Relaxed structures from a DFT study of NH3 adsorbed on bare Cu(110)

They can include metastable forms and reference structures, such as a clean host or a free molecule. Learned potentials proposed many of the starting structures, and made any amorphous part.

A slab (Cu72H3N), relaxed in r2SCAN+rVV10 with the first 24 atoms held:
76
Lattice="10.07 0 0 0 10.6809 0 0 0 23" pbc="T T F"
Cu 1.259 1.78 5
Cu 3.776 1.78 5
Cu 6.294 1.78 5
Cu 8.811 1.78 5
Cu 1.259 5.34 5
Cu 3.776 5.34 5
Cu 6.294 5.34 5
Cu 8.811 5.34 5
Cu 1.259 8.901 5
Cu 3.776 8.901 5
Cu 6.294 8.901 5
Cu 8.811 8.901 5
Cu 0 0 6.259
Cu 2.518 0 6.259
Cu 5.035 0 6.259
Cu 7.553 0 6.259
Cu 0 3.56 6.259
Cu 2.518 3.56 6.259
Cu 5.035 3.56 6.259
Cu 7.553 3.56 6.259
Cu 0 7.121 6.259
Cu 2.518 7.121 6.259
Cu 5.035 7.121 6.259
Cu 7.553 7.121 6.259
Cu 1.259 1.78 7.51
Cu 3.776 1.78 7.51
Cu 6.297 1.776 7.506
Cu 8.808 1.776 7.506
Cu 1.259 5.34 7.508
Cu 3.776 5.34 7.508
Cu 6.293 5.34 7.508
Cu 8.812 5.34 7.508
Cu 1.259 8.901 7.51
Cu 3.776 8.901 7.51
Cu 6.297 8.904 7.507
Cu 8.808 8.904 7.507
Cu 2.518 0 8.759
Cu 5.038 0 8.751
Cu 7.553 0 8.819
Cu 10.068 0 8.751
Cu 0.001 3.561 8.756
Cu 2.518 3.563 8.758
Cu 5.035 3.561 8.756
Cu 7.553 3.561 8.755
Cu 0.001 7.12 8.756
Cu 2.518 7.118 8.758
Cu 5.034 7.119 8.756
Cu 7.553 7.12 8.755
Cu 1.263 1.789 10.062
Cu 3.772 1.79 10.062
Cu 6.293 1.78 10.06
Cu 8.812 1.78 10.06
Cu 1.259 5.34 10.066
Cu 3.776 5.34 10.066
Cu 6.291 5.34 10.062
Cu 8.815 5.34 10.062
Cu 1.263 8.891 10.062
Cu 3.772 8.891 10.063
Cu 6.293 8.9 10.059
Cu 8.812 8.9 10.059
Cu 0.031 0 11.164
Cu 2.517 0 11.202
Cu 5.003 0 11.163
Cu 2.518 3.565 11.204
Cu 5.037 3.558 11.199
Cu 7.552 3.565 11.191
Cu 10.068 3.558 11.198
Cu 2.518 7.115 11.204
Cu 5.038 7.121 11.199
Cu 7.552 7.114 11.19
Cu 10.067 7.121 11.198
Cu 7.554 0.001 11.294
N 7.501 10.614 13.326
H 7.048 9.757 13.629
H 6.976 0.717 13.701
H 8.429 10.636 13.737

A slab (Cu72H3N), relaxed in r2SCAN+rVV10 with the first 24 atoms held:
76
Lattice="10.07 0 0 0 10.6809 0 0 0 23" pbc="T T F"
Cu 1.259 1.78 5
Cu 3.776 1.78 5
Cu 6.294 1.78 5
Cu 8.811 1.78 5
Cu 1.259 5.34 5
Cu 3.776 5.34 5
Cu 6.294 5.34 5
Cu 8.811 5.34 5
Cu 1.259 8.901 5
Cu 3.776 8.901 5
Cu 6.294 8.901 5
Cu 8.811 8.901 5
Cu 0 0 6.259
Cu 2.518 0 6.259
Cu 5.035 0 6.259
Cu 7.553 0 6.259
Cu 0 3.56 6.259
Cu 2.518 3.56 6.259
Cu 5.035 3.56 6.259
Cu 7.553 3.56 6.259
Cu 0 7.121 6.259
Cu 2.518 7.121 6.259
Cu 5.035 7.121 6.259
Cu 7.553 7.121 6.259
Cu 1.259 1.78 7.51
Cu 3.776 1.78 7.51
Cu 6.297 1.776 7.506
Cu 8.808 1.776 7.507
Cu 1.26 5.34 7.508
Cu 3.776 5.34 7.508
Cu 6.293 5.34 7.508
Cu 8.812 5.34 7.508
Cu 1.259 8.901 7.51
Cu 3.776 8.901 7.51
Cu 6.297 8.904 7.506
Cu 8.808 8.904 7.506
Cu 2.518 0 8.759
Cu 5.038 0 8.751
Cu 7.553 0 8.819
Cu 10.068 0 8.751
Cu 0.001 3.561 8.756
Cu 2.518 3.563 8.758
Cu 5.035 3.561 8.756
Cu 7.553 3.561 8.755
Cu 0.001 7.119 8.756
Cu 2.518 7.118 8.758
Cu 5.034 7.119 8.756
Cu 7.553 7.12 8.755
Cu 1.264 1.79 10.061
Cu 3.772 1.79 10.061
Cu 6.294 1.779 10.06
Cu 8.812 1.779 10.06
Cu 1.259 5.34 10.066
Cu 3.777 5.34 10.066
Cu 6.291 5.34 10.062
Cu 8.815 5.34 10.062
Cu 1.264 8.892 10.063
Cu 3.772 8.892 10.063
Cu 6.292 8.9 10.058
Cu 8.814 8.9 10.058
Cu 0.032 0.002 11.163
Cu 2.518 0.001 11.202
Cu 5.004 0.002 11.164
Cu 2.518 3.565 11.204
Cu 5.038 3.558 11.198
Cu 7.553 3.566 11.19
Cu 10.068 3.559 11.198
Cu 2.518 7.116 11.204
Cu 5.038 7.122 11.199
Cu 7.553 7.115 11.19
Cu 10.068 7.121 11.199
Cu 7.553 10.677 11.293
N 7.553 10.598 13.326
H 7.557 0.851 13.723
H 6.732 10.111 13.673
H 8.371 10.105 13.672

A slab (Cu72H3N), relaxed in rev-vdW-DF2 with the first 24 atoms held:
76
Lattice="10.204 0 0 0 10.8229 0 0 0 23.3059" pbc="T T F"
Cu 1.276 1.804 5.066
Cu 3.826 1.804 5.066
Cu 6.378 1.804 5.066
Cu 8.928 1.804 5.066
Cu 1.276 5.411 5.066
Cu 3.826 5.411 5.066
Cu 6.378 5.411 5.066
Cu 8.928 5.411 5.066
Cu 1.276 9.019 5.066
Cu 3.826 9.019 5.066
Cu 6.378 9.019 5.066
Cu 8.928 9.019 5.066
Cu 0 0 6.342
Cu 2.551 0 6.342
Cu 5.102 0 6.342
Cu 7.653 0 6.342
Cu 0 3.607 6.342
Cu 2.551 3.607 6.342
Cu 5.102 3.607 6.342
Cu 7.653 3.607 6.342
Cu 0 7.216 6.342
Cu 2.551 7.216 6.342
Cu 5.102 7.216 6.342
Cu 7.653 7.216 6.342
Cu 1.276 1.804 7.611
Cu 3.827 1.804 7.611
Cu 6.382 1.8 7.608
Cu 8.925 1.8 7.608
Cu 1.276 5.411 7.609
Cu 3.826 5.411 7.609
Cu 6.377 5.411 7.61
Cu 8.93 5.411 7.61
Cu 1.276 9.019 7.611
Cu 3.827 9.019 7.611
Cu 6.381 9.023 7.607
Cu 8.925 9.023 7.608
Cu 2.551 0 8.871
Cu 5.105 0 8.863
Cu 7.653 0 8.936
Cu 10.202 0 8.863
Cu 0 3.608 8.87
Cu 2.551 3.611 8.871
Cu 5.102 3.608 8.87
Cu 7.653 3.608 8.869
Cu 0.001 7.214 8.87
Cu 2.551 7.212 8.872
Cu 5.102 7.214 8.87
Cu 7.653 7.215 8.869
Cu 1.281 1.815 10.192
Cu 3.822 1.815 10.192
Cu 6.378 1.802 10.192
Cu 8.929 1.802 10.192
Cu 1.275 5.411 10.197
Cu 3.828 5.411 10.197
Cu 6.375 5.412 10.194
Cu 8.931 5.412 10.194
Cu 1.281 9.009 10.193
Cu 3.821 9.009 10.193
Cu 6.376 9.019 10.19
Cu 8.931 9.019 10.19
Cu 0.035 0.001 11.308
Cu 2.551 0.001 11.349
Cu 5.066 0.001 11.308
Cu 5.106 3.606 11.348
Cu 7.653 3.612 11.34
Cu 10.201 3.606 11.348
Cu 5.105 7.217 11.348
Cu 7.653 7.212 11.34
Cu 10.202 7.217 11.348
Cu 2.551 3.613 11.353
Cu 2.551 7.21 11.353
Cu 7.654 10.819 11.442
N 7.635 10.785 13.494
H 6.909 10.15 13.841
H 7.444 0.897 13.867
H 8.533 10.47 13.874

A slab (Cu72H3N), relaxed in vdW-DF2 with the first 24 atoms held:
76
Lattice="10.6168 0 0 0 11.2608 0 0 0 24.2489" pbc="T T F"
Cu 1.327 1.877 5.271
Cu 3.981 1.877 5.271
Cu 6.636 1.877 5.271
Cu 9.289 1.877 5.271
Cu 1.327 5.63 5.271
Cu 3.981 5.63 5.271
Cu 6.636 5.63 5.271
Cu 9.289 5.63 5.271
Cu 1.327 9.384 5.271
Cu 3.981 9.384 5.271
Cu 6.636 9.384 5.271
Cu 9.289 9.384 5.271
Cu 0 0 6.599
Cu 2.655 0 6.599
Cu 5.308 0 6.599
Cu 7.963 0 6.599
Cu 0 3.753 6.599
Cu 2.655 3.753 6.599
Cu 5.308 3.753 6.599
Cu 7.963 3.753 6.599
Cu 0 7.508 6.599
Cu 2.655 7.508 6.599
Cu 5.308 7.508 6.599
Cu 7.963 7.508 6.599
Cu 1.327 1.878 7.924
Cu 3.982 1.878 7.924
Cu 6.642 1.872 7.922
Cu 9.284 1.872 7.922
Cu 1.328 5.63 7.923
Cu 3.982 5.63 7.923
Cu 6.635 5.63 7.924
Cu 9.291 5.63 7.924
Cu 1.327 9.383 7.925
Cu 3.982 9.383 7.925
Cu 6.642 9.389 7.922
Cu 9.284 9.389 7.922
Cu 2.655 0 9.217
Cu 5.312 0 9.207
Cu 10.614 0 9.207
Cu -0.001 3.755 9.219
Cu 2.655 3.76 9.221
Cu 5.31 3.755 9.219
Cu 7.963 3.755 9.218
Cu 0 7.506 9.219
Cu 2.655 7.501 9.221
Cu 5.309 7.506 9.219
Cu 7.963 7.506 9.218
Cu 7.963 0 9.306
Cu 1.336 1.894 10.619
Cu 3.974 1.894 10.619
Cu 6.635 1.87 10.623
Cu 9.291 1.87 10.623
Cu 1.325 5.63 10.63
Cu 3.985 5.63 10.63
Cu 6.636 5.631 10.628
Cu 9.291 5.631 10.628
Cu 1.336 9.367 10.62
Cu 3.974 9.367 10.62
Cu 6.633 9.39 10.621
Cu 9.293 9.39 10.621
Cu 0.055 0.001 11.739
Cu 5.256 0.001 11.74
Cu 2.655 0.001 11.785
Cu 2.655 3.764 11.795
Cu 5.315 3.75 11.788
Cu 7.963 3.752 11.781
Cu 10.612 3.75 11.788
Cu 2.655 7.497 11.795
Cu 5.314 7.51 11.788
Cu 7.963 7.51 11.78
Cu 10.613 7.51 11.788
Cu 7.964 11.256 11.892
N 7.965 11.256 14.032
H 7.904 0.948 14.387
H 7.173 10.733 14.405
H 8.816 10.838 14.405

A slab (Cu72H3N), relaxed in RPBE with the first 24 atoms held:
76
Lattice="10.3882 0 0 0 11.0184 0 0 0 23.7268" pbc="T T F"
Cu 1.299 1.836 5.158
Cu 3.895 1.836 5.158
Cu 6.493 1.836 5.158
Cu 9.089 1.836 5.158
Cu 1.299 5.509 5.158
Cu 3.895 5.509 5.158
Cu 6.493 5.509 5.158
Cu 9.089 5.509 5.158
Cu 1.299 9.182 5.158
Cu 3.895 9.182 5.158
Cu 6.493 9.182 5.158
Cu 9.089 9.182 5.158
Cu 0 0 6.457
Cu 2.598 0 6.457
Cu 5.194 0 6.457
Cu 7.792 0 6.457
Cu 0 3.672 6.457
Cu 2.598 3.672 6.457
Cu 5.194 3.672 6.457
Cu 7.792 3.672 6.457
Cu 0 7.346 6.457
Cu 2.598 7.346 6.457
Cu 5.194 7.346 6.457
Cu 7.792 7.346 6.457
Cu 1.299 1.837 7.741
Cu 3.896 1.837 7.741
Cu 6.497 1.832 7.74
Cu 9.085 1.832 7.741
Cu 1.298 5.509 7.74
Cu 3.896 5.509 7.74
Cu 6.492 5.509 7.74
Cu 9.09 5.509 7.74
Cu 1.299 9.182 7.741
Cu 3.896 9.182 7.741
Cu 6.497 9.187 7.74
Cu 9.085 9.187 7.74
Cu 2.597 0 9.027
Cu 5.196 0 9.018
Cu 10.386 0 9.018
Cu -0.001 3.673 9.026
Cu 2.597 3.677 9.027
Cu 5.194 3.673 9.026
Cu 7.791 3.672 9.025
Cu -0.001 7.346 9.026
Cu 2.597 7.342 9.027
Cu 5.194 7.346 9.026
Cu 7.791 7.346 9.025
Cu 7.791 0 9.104
Cu 1.303 1.849 10.369
Cu 3.89 1.849 10.369
Cu 6.492 1.833 10.374
Cu 9.088 1.833 10.374
Cu 1.297 5.509 10.375
Cu 3.896 5.509 10.375
Cu 6.49 5.51 10.371
Cu 9.092 5.51 10.371
Cu 1.303 9.17 10.37
Cu 3.89 9.17 10.37
Cu 6.492 9.185 10.373
Cu 9.089 9.185 10.374
Cu 0.037 0 11.498
Cu 2.595 0 11.537
Cu 5.153 0.001 11.497
Cu 2.597 3.68 11.544
Cu 5.197 3.673 11.539
Cu 7.79 3.68 11.531
Cu 10.385 3.673 11.538
Cu 2.596 7.339 11.544
Cu 5.196 7.346 11.539
Cu 7.79 7.339 11.531
Cu 10.385 7.346 11.538
Cu 7.791 11.016 11.664
N 7.748 0.009 13.778
H 7.379 0.897 14.126
H 7.15 10.281 14.138
H 8.677 10.901 14.187
